Relaxed structures from a DFT study of the reaction MoO2Cl* → MoO2* + Cl* (further dissociation; following MoO2Cl2 → MoO2Cl* + Cl*; the grafted Mo is bonded to three Ru of the surface) on bare Ru(0001)

They can include metastable forms and reference structures, such as a clean host or a free molecule. Learned potentials proposed many of the starting structures, and made any amorphous part.

A slab (Cl2MoO2Ru64), relaxed in r2SCAN+rVV10 with the first 32 atoms held:
69
Lattice="10.788 0 0 -5.394 9.3427 0 0 0 22.5" pbc="T T F"
Ru 0 1.557 6
Ru 2.697 1.557 6
Ru 5.394 1.557 6
Ru 8.091 1.557 6
Ru -1.348 3.893 6
Ru 1.348 3.893 6
Ru 4.045 3.893 6
Ru 6.743 3.893 6
Ru -2.697 6.228 6
Ru 0 6.228 6
Ru 2.697 6.228 6
Ru 5.394 6.228 6
Ru -4.045 8.564 6
Ru -1.348 8.564 6
Ru 1.348 8.564 6
Ru 4.045 8.564 6
Ru 1.348 0.779 8.126
Ru 4.045 0.779 8.126
Ru 6.743 0.779 8.126
Ru 9.44 0.779 8.126
Ru 0 3.114 8.126
Ru 2.697 3.114 8.126
Ru 5.394 3.114 8.126
Ru 8.091 3.114 8.126
Ru -1.348 5.45 8.126
Ru 1.348 5.45 8.126
Ru 4.045 5.45 8.126
Ru 6.743 5.45 8.126
Ru -2.697 7.786 8.126
Ru 0 7.786 8.126
Ru 2.697 7.786 8.126
Ru 5.394 7.786 8.126
Ru 0.01 1.558 10.233
Ru -1.351 3.896 10.246
Ru -2.711 6.233 10.245
Ru 0 6.223 10.242
Ru 2.698 6.224 10.224
Ru 2.7 1.549 10.261
Ru 5.387 1.56 10.253
Ru 8.091 1.566 10.256
Ru 1.341 3.899 10.266
Ru 4.052 3.892 10.259
Ru 6.74 3.891 10.259
Ru 5.398 6.235 10.262
Ru -4.057 8.565 10.258
Ru -1.349 8.575 10.255
Ru 1.355 8.563 10.254
Ru 4.047 8.559 10.256
Ru 1.345 0.768 12.29
Ru 4.047 0.789 12.293
Ru 6.751 0.79 12.313
Ru 9.443 0.789 12.323
Ru -0.076 3.077 12.333
Ru 2.759 3.077 12.33
Ru 5.415 3.13 12.295
Ru 8.086 3.14 12.303
Ru 6.708 5.428 12.297
Ru -1.366 5.461 12.328
Ru 1.364 5.504 12.339
Ru 4.066 5.46 12.292
Ru -2.702 7.792 12.311
Ru -0.026 7.773 12.309
Ru 2.696 7.775 12.32
Ru 5.408 7.769 12.3
Cl -1.392 7.066 14.227
Cl 2.701 9.335 14.227
Mo 1.082 4.042 14.349
O 2.64 3.123 14.388
O 0.275 4.574 15.746

A slab (Cl2MoO2Ru64), relaxed in r2SCAN+rVV10 with the first 32 atoms held:
69
Lattice="10.788 0 0 -5.394 9.3427 0 0 0 22.5" pbc="T T F"
Ru 0 1.557 6
Ru 2.697 1.557 6
Ru 5.394 1.557 6
Ru 8.091 1.557 6
Ru -1.348 3.893 6
Ru 1.348 3.893 6
Ru 4.045 3.893 6
Ru 6.743 3.893 6
Ru -2.697 6.228 6
Ru 0 6.228 6
Ru 2.697 6.228 6
Ru 5.394 6.228 6
Ru -4.045 8.564 6
Ru -1.348 8.564 6
Ru 1.348 8.564 6
Ru 4.045 8.564 6
Ru 1.348 0.779 8.126
Ru 4.045 0.779 8.126
Ru 6.743 0.779 8.126
Ru 9.44 0.779 8.126
Ru 0 3.114 8.126
Ru 2.697 3.114 8.126
Ru 5.394 3.114 8.126
Ru 8.091 3.114 8.126
Ru -1.348 5.45 8.126
Ru 1.348 5.45 8.126
Ru 4.045 5.45 8.126
Ru 6.743 5.45 8.126
Ru -2.697 7.786 8.126
Ru 0 7.786 8.126
Ru 2.697 7.786 8.126
Ru 5.394 7.786 8.126
Ru 0.005 1.549 10.23
Ru 8.091 1.559 10.235
Ru -2.715 6.236 10.246
Ru -0.002 6.224 10.246
Ru 2.698 6.233 10.223
Ru 2.699 1.552 10.259
Ru 5.389 1.551 10.252
Ru -1.355 3.901 10.254
Ru 1.345 3.896 10.264
Ru 4.045 3.891 10.256
Ru 6.743 3.898 10.261
Ru 5.4 6.232 10.262
Ru -4.054 8.563 10.256
Ru -1.352 8.571 10.254
Ru 1.352 8.565 10.262
Ru 4.048 8.564 10.261
Ru 1.337 0.765 12.29
Ru 4.05 0.787 12.291
Ru 6.744 0.786 12.318
Ru 9.453 0.791 12.335
Ru -0.037 3.09 12.316
Ru 2.756 3.074 12.329
Ru 5.391 3.141 12.285
Ru 8.089 3.102 12.327
Ru 6.7 5.439 12.298
Ru -1.361 5.471 12.324
Ru 1.37 5.518 12.343
Ru 4.062 5.468 12.295
Ru 2.701 7.741 12.292
Ru -2.702 7.793 12.314
Ru -0.012 7.777 12.317
Ru 5.38 7.779 12.298
Cl 8.065 1.532 14.238
Cl -1.404 7.059 14.229
Mo 1.086 4.037 14.349
O 2.645 3.119 14.389
O 0.229 4.507 15.739

A slab (Cl2MoO2Ru64), relaxed in r2SCAN+rVV10 with the first 32 atoms held:
69
Lattice="10.788 0 0 -5.394 9.3427 0 0 0 22.5" pbc="T T F"
Ru 0 1.557 6
Ru 2.697 1.557 6
Ru 5.394 1.557 6
Ru 8.091 1.557 6
Ru -1.348 3.893 6
Ru 1.348 3.893 6
Ru 4.045 3.893 6
Ru 6.743 3.893 6
Ru -2.697 6.228 6
Ru 0 6.228 6
Ru 2.697 6.228 6
Ru 5.394 6.228 6
Ru -4.045 8.564 6
Ru -1.348 8.564 6
Ru 1.348 8.564 6
Ru 4.045 8.564 6
Ru 1.348 0.779 8.126
Ru 4.045 0.779 8.126
Ru 6.743 0.779 8.126
Ru 9.44 0.779 8.126
Ru 0 3.114 8.126
Ru 2.697 3.114 8.126
Ru 5.394 3.114 8.126
Ru 8.091 3.114 8.126
Ru -1.348 5.45 8.126
Ru 1.348 5.45 8.126
Ru 4.045 5.45 8.126
Ru 6.743 5.45 8.126
Ru -2.697 7.786 8.126
Ru 0 7.786 8.126
Ru 2.697 7.786 8.126
Ru 5.394 7.786 8.126
Ru 2.697 1.535 10.218
Ru 0.003 1.564 10.242
Ru 4.04 3.903 10.249
Ru -0.011 6.235 10.21
Ru 5.41 6.238 10.247
Ru -1.347 8.569 10.25
Ru 5.388 1.557 10.261
Ru 8.082 1.558 10.262
Ru -1.342 3.889 10.271
Ru 1.338 3.899 10.251
Ru 6.741 3.897 10.255
Ru -2.707 6.224 10.256
Ru 2.697 6.226 10.251
Ru -4.055 8.57 10.266
Ru 1.352 8.563 10.256
Ru 4.037 8.56 10.258
Ru 1.344 0.797 12.32
Ru 4.046 0.818 12.293
Ru 6.737 0.794 12.296
Ru 9.425 0.772 12.323
Ru 2.747 3.067 12.327
Ru 5.397 3.097 12.299
Ru 8.049 3.122 12.292
Ru 6.733 5.427 12.289
Ru -1.358 5.468 12.31
Ru 1.332 5.504 12.322
Ru 4.083 5.478 12.347
Ru -2.692 7.777 12.304
Ru -0.005 7.782 12.319
Ru 2.681 7.793 12.295
Ru 5.387 7.772 12.283
Ru -0.005 3.097 12.351
Cl -0.069 1.491 14.234
Cl -1.378 7.027 14.233
Mo 2.356 4.497 14.36
O 3.916 5.409 14.414
O 1.496 4.04 15.751
